Relaxed structures: Fm-3m NdTe(100) on P63/mmc Sm(0001)

5 cells of NdTe(100) on 9 of Sm(0001), with [001] along [1-100]; the film is strained by +3.1% and −0.8% in the plane and +0.0% along its normal. The learned potential PET-MAD placed the film on the substrate, for up to three pairs of terminations. DFT then relaxed up to 6 Å on each side of the interface, with the rest of the substrate held and the rest of the film rigid, and the same atoms of each slab alone.

The interface (20 Nd, 36 Sm and 20 Te atoms), relaxed in r2SCAN+rVV10:
76
Lattice="0 6.2897 0 -16.341 -3.1448 0 0 0 34.56" pbc="T T F"
Sm -16.339 -1.056 6.614
Sm -12.708 -1.056 6.614
Sm -9.077 -1.056 6.614
Sm -14.524 2.089 6.614
Sm -10.892 2.089 6.614
Sm -7.261 2.089 6.614
Sm -3.63 2.089 6.614
Sm -5.445 5.234 6.614
Sm -1.814 5.234 6.614
Sm -16.336 -3.144 9.399
Sm -14.52 0.001 9.399
Sm -10.889 0.001 9.399
Sm -7.257 0.001 9.399
Sm -3.626 0.001 9.399
Sm -12.704 3.146 9.399
Sm -9.073 3.146 9.399
Sm -5.442 3.146 9.399
Sm -1.81 3.146 9.399
Sm -10.903 -2.06 12.347
Sm -9.079 1.039 12.289
Sm -16.282 1.062 12.33
Sm -1.875 1.074 12.342
Sm -7.236 4.229 12.346
Sm -14.6 -2.065 12.38
Sm -12.668 1.055 12.393
Sm -5.495 1.057 12.4
Sm -3.543 4.227 12.396
Sm -9.067 3.145 15.048
Sm -12.806 3.156 15.13
Sm -1.635 3.112 15.236
Sm -5.326 3.152 15.156
Sm -0.163 6.251 15.185
Sm -14.368 0.02 15.321
Sm -10.841 0.026 15.32
Sm -7.351 0.021 15.322
Sm -3.806 0.017 15.322
Te -9.121 -1.415 17.846
Te -15.673 -1.535 17.888
Te -12.439 1.418 17.859
Te -5.793 1.414 17.864
Te -2.588 4.72 17.908
Nd -12.357 -1.712 18.389
Nd -15.666 1.602 18.408
Nd -2.574 1.571 18.416
Nd -9.117 1.725 18.367
Nd -5.895 4.572 18.391
Nd -15.662 -1.598 21.116
Nd -9.121 -1.621 21.082
Nd -12.397 1.572 21.094
Nd -5.851 1.567 21.097
Nd -2.585 4.693 21.127
Te -12.39 -1.569 21.464
Te -15.657 1.544 21.475
Te -9.125 1.513 21.453
Te -2.59 1.547 21.48
Te -5.856 4.717 21.465
Te -15.662 -1.597 24.432
Te -9.125 -1.597 24.432
Te -12.393 1.548 24.432
Te -5.857 1.548 24.432
Te -2.589 4.692 24.432
Nd -12.394 -1.597 24.6
Nd -15.662 1.548 24.6
Nd -9.126 1.548 24.6
Nd -2.59 1.548 24.6
Nd -5.858 4.692 24.6
Nd -15.664 -1.59 27.513
Nd -9.128 -1.59 27.513
Nd -12.396 1.555 27.513
Nd -5.859 1.555 27.513
Nd -2.591 4.7 27.513
Te -12.394 -1.591 27.95
Te -15.662 1.554 27.95
Te -9.126 1.554 27.95
Te -2.59 1.554 27.95
Te -5.858 4.699 27.95

The strained slab of Fm-3m NdTe(100) alone (20 Nd and 20 Te atoms), relaxed in r2SCAN+rVV10:
40
Lattice="0 6.2897 0 -16.341 -3.1448 0 0 0 24" pbc="T T F"
Te -15.657 -1.587 7.025
Te -9.121 -1.587 7.025
Te -12.389 1.558 7.025
Te -5.852 1.557 7.025
Te -2.584 4.702 7.025
Nd -12.389 -1.587 7.511
Nd -15.657 1.558 7.511
Nd -9.121 1.558 7.511
Nd -2.584 1.558 7.511
Nd -5.852 4.702 7.511
Nd -15.657 -1.589 10.256
Nd -9.12 -1.589 10.256
Nd -12.389 1.556 10.256
Nd -5.852 1.556 10.256
Nd -2.584 4.701 10.256
Te -12.389 -1.589 10.558
Te -15.657 1.556 10.558
Te -9.12 1.556 10.558
Te -2.584 1.556 10.558
Te -5.852 4.701 10.558
Te -15.659 -1.588 13.541
Te -9.122 -1.588 13.541
Te -12.39 1.557 13.541
Te -5.854 1.557 13.541
Te -2.586 4.701 13.541
Nd -12.391 -1.588 13.71
Nd -15.659 1.557 13.71
Nd -9.123 1.557 13.71
Nd -2.587 1.557 13.71
Nd -5.855 4.701 13.71
Nd -15.661 -1.581 16.622
Nd -9.125 -1.581 16.622
Nd -12.393 1.564 16.622
Nd -5.856 1.564 16.622
Nd -2.588 4.709 16.622
Te -12.391 -1.582 17.06
Te -15.659 1.563 17.06
Te -9.123 1.563 17.06
Te -2.586 1.563 17.06
Te -5.855 4.708 17.06
